Relaxed structures from a DFT study of these cases:
- bulk polar (Pca21) Hf0.5Zr0.5O2; ordered alloy, stress-free
- bulk rock-salt TiN; stress-free
- a shorted capacitor of polar (Pca21) Hf0.5Zr0.5O2 (001) between Ti-ended TiN(111) electrodes; 8 cation planes thick, ordered alloy, rock-salt TiN strained to fit the film, abrupt single-domain model

They can include metastable forms, forms that only their symmetry keeps from distorting, and reference structures, such as a clean host or a free molecule. Many lattices were held, and may come from another functional. Learned potentials proposed many of the starting structures, and made any amorphous part.

A periodic stack of film and electrode (24 Hf, 30 N, 95 O, 40 Ti and 24 Zr atoms), relaxed in r2SCAN+rVV10 with its third lattice vector free:
213
Lattice="5.2453 0 0 0.0046 15.1053 0 0.8617 -7.6464 29.9096" pbc="T T T"
Zr 2.621 12.498 0.039
O 0.84 1.441 0.72
O 3.495 5.877 0.698
O 0.865 6.502 0.734
O 3.458 0.773 0.799
O 3.524 10.907 0.813
O 0.883 11.457 0.758
O 4.105 3.429 1.058
O 1.473 3.865 1.063
O 4.13 8.483 1.119
O 1.487 13.887 1.087
O 1.489 8.874 1.212
O 4.161 13.542 1.174
Hf 0.222 2.467 2.41
Zr 2.843 4.833 2.413
Hf 0.232 12.516 2.445
Zr 2.843 -0.208 2.475
Hf 0.248 7.502 2.467
Zr 2.858 9.849 2.499
O 4.596 0.817 3.231
O 1.949 1.472 3.194
O 4.608 5.829 3.197
O 1.977 6.504 3.199
O 1.988 11.542 3.212
O 4.626 10.865 3.257
O 3.894 3.462 3.684
O 1.25 3.834 3.662
O 3.921 8.477 3.712
O 1.273 8.86 3.748
O 3.904 13.519 3.718
O 1.251 13.886 3.691
Hf 5.133 -0.237 4.968
Zr 2.516 2.459 4.964
Hf 5.13 4.804 4.977
Zr 2.528 7.474 5.002
Hf 5.152 9.837 5.009
Zr 2.525 12.524 4.997
O 3.39 0.753 5.692
O 0.763 1.437 5.71
O 3.399 5.784 5.683
O 0.765 6.478 5.741
O 3.39 10.823 5.714
O 0.772 11.512 5.758
O 1.453 -1.21 6.242
O 1.445 3.821 6.201
O 4.103 -1.595 6.261
O 4.083 3.435 6.297
O 4.1 8.474 6.263
O 1.461 8.846 6.277
Zr 2.847 -0.217 7.505
Hf 0.246 2.444 7.469
Zr 2.806 4.803 7.53
Hf 0.23 7.508 7.517
Zr 2.847 9.867 7.526
Hf 0.24 12.551 7.528
O 2.026 1.512 8.173
O 4.578 5.806 8.218
O 1.993 11.576 8.238
O 4.576 0.844 8.296
O 1.947 6.513 8.279
O 4.611 10.866 8.262
O 1.209 3.812 8.743
O 3.917 -1.564 8.796
O 1.268 -1.167 8.784
O 3.916 8.49 8.793
O 1.269 8.887 8.8
Zr 2.547 2.462 10.01
Hf 5.139 4.853 9.981
Hf 5.138 9.859 10.049
Zr 2.51 -2.536 10.064
Hf 5.11 -0.215 10.067
Zr 2.514 7.531 10.057
O 0.744 1.485 10.702
O 3.411 0.795 10.839
O 3.421 5.867 10.778
O 0.776 6.51 10.825
O 3.398 10.858 10.782
O 0.768 11.537 10.765
O 4.101 3.465 11.131
O 1.423 -1.19 11.321
O 1.458 3.857 11.263
O 4.114 8.506 11.343
O 1.468 8.89 11.343
O 4.065 -1.578 11.351
Hf 5.45 2.506 12.469
Zr 2.834 4.853 12.516
Hf 5.468 -2.57 12.561
Hf 5.511 7.542 12.59
Zr 2.885 9.873 12.597
Zr 2.812 -0.247 12.679
O 1.882 1.499 13.123
O 4.646 10.824 13.347
O 1.991 11.56 13.315
O 4.606 5.884 13.355
O 1.973 6.496 13.389
O 4.473 0.966 13.523
O 3.939 3.5 13.659
O 1.174 -1.187 13.818
O 1.315 3.804 13.789
O 3.975 -1.7 13.862
O 3.99 8.464 13.891
O 1.367 8.895 13.896
Zr 2.607 2.253 14.911
Hf 5.2 4.773 15.01
Zr 2.438 -2.436 15.096
Hf 5.14 9.81 15.129
Hf 4.84 -0.235 15.156
Zr 2.544 7.528 15.174
O 1.004 1.166 15.941
O 3.822 -3.93 16.011
O 1.177 -3.907 16.06
O 3.919 3.634 16.087
O 1.252 6.083 16.055
O 3.892 6.155 16.098
O 0.994 -1.434 16.31
O 1.311 3.557 16.315
O 3.766 1.18 16.439
O 1.227 8.658 16.425
O 3.898 8.667 16.409
O 3.724 -1.463 16.563
Zr 2.251 -0.034 17.211
Hf 5.115 -2.876 17.405
Hf 5.143 2.541 17.4
Zr 2.589 4.873 17.399
Hf 5.226 7.239 17.369
Zr 2.578 9.98 17.527
O 0.783 -4.474 18.649
O 3.423 2.877 18.637
O 3.433 -3.226 18.667
O 0.867 1.196 18.662
O 0.747 -1.647 18.839
O 3.341 -0.141 18.928
Ti 4.249 4.413 19.907
Ti 1.603 5.969 19.946
Ti 4.269 -4.681 19.988
Ti 4.214 1.376 20.049
Ti 1.714 2.9 19.956
Ti 4.201 7.436 20.032
Ti 1.555 9.001 20.025
Ti 1.651 -3.154 20.058
Ti 4.222 -1.651 20.096
Ti 1.581 -0.142 20.118
N 5.148 2.893 21.085
N 2.502 4.42 21.087
N 5.11 5.93 21.058
N 2.447 7.461 21.073
N 5.077 8.944 21.138
N 2.498 -4.655 21.164
N 5.125 -3.148 21.16
N 2.477 -1.638 21.204
N 5.086 -0.134 21.191
N 2.491 1.386 21.155
Ti 0.758 1.392 22.331
Ti 3.372 2.914 22.295
Ti 0.728 4.419 22.252
Ti 3.357 5.919 22.259
Ti 0.739 7.431 22.298
Ti 3.342 8.944 22.316
Ti 0.71 -4.645 22.352
Ti 3.369 -3.146 22.364
Ti 0.753 -1.637 22.384
Ti 3.38 -0.12 22.36
N 1.629 2.902 23.531
N 4.25 4.417 23.505
N 1.608 5.927 23.52
N 4.221 7.44 23.54
N 4.23 -4.655 23.586
N 1.616 -3.149 23.596
N 4.239 -1.637 23.601
N 1.612 -0.116 23.599
N 4.243 1.392 23.563
N 1.601 8.95 23.559
Ti 2.492 4.43 24.734
Ti 5.08 5.932 24.746
Ti 5.113 -6.163 24.796
Ti 2.493 -4.654 24.824
Ti 2.492 -1.625 24.847
Ti 5.114 -0.121 24.849
Ti 2.504 1.382 24.813
Ti 5.108 2.894 24.779
Ti 2.479 7.435 24.779
Ti 5.104 -3.149 24.853
N 3.392 2.915 25.934
N 0.776 4.417 25.912
N 3.349 5.918 25.933
N 3.335 -6.164 25.999
N 0.763 -4.646 26.015
N 5.974 -1.618 26.041
N 3.361 -0.119 26.03
N 5.979 1.387 26.019
N 5.947 7.441 25.982
N 3.38 -3.16 26.067
Ti 1.668 2.909 27.034
Ti 4.282 4.412 27.001
Ti 1.614 5.94 27.034
Ti 1.541 -6.148 27.142
Ti 4.279 -4.707 27.123
Ti 1.634 -3.117 27.109
Ti 4.147 7.423 27.1
Ti 4.244 -1.641 27.152
Ti 1.637 -0.116 27.179
Ti 4.192 1.416 27.161
O 5.186 3.002 28.229
O 2.563 4.445 28.195
O 5.091 -6.315 28.384
O 4.992 5.936 28.42
O 2.32 7.371 28.372
O 2.335 1.467 28.482
Zr 3.432 -5.234 29.84
Zr 3.406 -0.164 29.849
Hf 5.971 7.34 29.809
Hf 6.044 -2.743 29.879
Hf 6.069 2.184 29.896
